Relaxed structures: P21/c NdSe2(100) on Fm-3m PbS(100)

1 cell of NdSe2(100) on 2 of PbS(100), with [010] along [011]; the film is strained by +0.5% and +0.1% in the plane and −0.1% along its normal. The learned potential PET-MAD placed the film on the substrate, for up to three pairs of terminations. DFT then relaxed up to 6 Å on each side of the interface, with the rest of the substrate held and the rest of the film rigid, and the same atoms of each slab alone.

The interface (12 Nd, 16 Pb, 16 S and 24 Se atoms), relaxed in r2SCAN+rVV10:
68
Lattice="4.2033 0 0 0 8.4066 0 0 0 60.48" pbc="T T F"
S 0.006 0.008 6.84
Pb 2.106 2.104 6.794
S 0.006 4.211 6.84
Pb 2.106 6.307 6.794
S 2.107 2.099 9.571
Pb 0.003 4.201 9.615
S 2.107 6.302 9.571
Pb 0.003 8.404 9.615
S 0 0 12.724
Pb 2.102 2.102 12.724
S 0 4.203 12.724
Pb 2.102 6.305 12.724
Pb 0 0 15.696
S 2.102 2.102 15.696
Pb 0 4.203 15.696
S 2.102 6.305 15.696
S 0 0 18.668
Pb 2.102 2.102 18.668
S 0 4.203 18.668
Pb 2.102 6.305 18.668
Pb 0 0 21.64
S 2.102 2.102 21.64
Pb 0 4.203 21.64
S 2.102 6.305 21.64
S 4.197 4.201 24.483
S 4.199 8.404 24.484
Pb 2.106 2.099 24.574
Pb 2.109 6.3 24.576
Pb 0.001 4.196 27.559
Pb 0.025 8.399 27.56
S 2.129 2.09 27.937
S 2.136 6.296 27.937
Se 4.202 4.189 30.384
Se 0.06 8.392 30.384
Nd 2.035 2.106 30.981
Nd 2.228 6.31 30.984
Se 3.911 2.041 33.333
Se 0.349 6.245 33.333
Se 2.409 0.071 33.376
Se 1.851 4.274 33.376
Nd 4.106 4.2 35.674
Nd 0.153 8.404 35.676
Se 2.102 2.118 36.466
Se 2.158 6.321 36.467
Se 0.06 0.028 38.706
Se 4.201 4.232 38.705
Nd 2.005 2.15 39.496
Nd 2.255 6.353 39.497
Se 2.422 0.092 41.849
Se 3.935 2.071 41.808
Se 1.836 4.296 41.846
Se 0.322 6.276 41.807
Nd 0.153 0.015 44.158
Nd 4.106 4.218 44.156
Se 2.102 2.136 44.947
Se 2.158 6.339 44.948
Se 0.06 0.046 47.188
Se 4.201 4.25 47.186
Nd 2.005 2.168 47.978
Nd 2.255 6.37 47.978
Se 3.944 2.083 50.34
Se 0.314 6.288 50.34
Se 2.415 0.111 50.375
Se 1.841 4.315 50.373
Nd 0.16 0.027 52.706
Nd 4.101 4.231 52.706
Se 2.085 2.156 53.574
Se 2.175 6.358 53.577

The strained slab of P21/c NdSe2(100) alone (12 Nd and 24 Se atoms), relaxed in r2SCAN+rVV10:
36
Lattice="4.2033 0 0 0 8.4066 0 0 0 38.4" pbc="T T F"
Se 4.168 4.169 7.519
Se 0.095 8.373 7.519
Nd 1.967 2.12 8.423
Nd 2.296 6.324 8.423
Se 2.418 0.048 10.744
Se 3.918 2.025 10.7
Se 1.845 4.252 10.743
Se 0.345 6.229 10.7
Nd 4.108 4.179 13.047
Nd 0.155 8.383 13.049
Se 2.103 2.097 13.838
Se 2.16 6.3 13.839
Se 0.061 0.007 16.079
Se 0 4.211 16.077
Nd 2.007 2.129 16.869
Nd 2.257 6.332 16.869
Se 2.423 0.071 19.221
Se 3.937 2.05 19.181
Se 1.838 4.275 19.219
Se 0.324 6.255 19.18
Nd 4.108 4.197 21.528
Nd 0.155 8.4 21.53
Se 2.103 2.115 22.32
Se 2.16 6.318 22.321
Se 0.061 0.025 24.561
Se 0 4.229 24.559
Nd 2.007 2.147 25.35
Nd 2.257 6.349 25.351
Se 2.417 0.09 27.748
Se 3.946 2.062 27.713
Se 1.843 4.294 27.745
Se 0.315 6.267 27.713
Nd 0.162 0.006 30.079
Nd 4.103 4.21 30.078
Se 2.087 2.135 30.947
Se 2.177 6.337 30.95
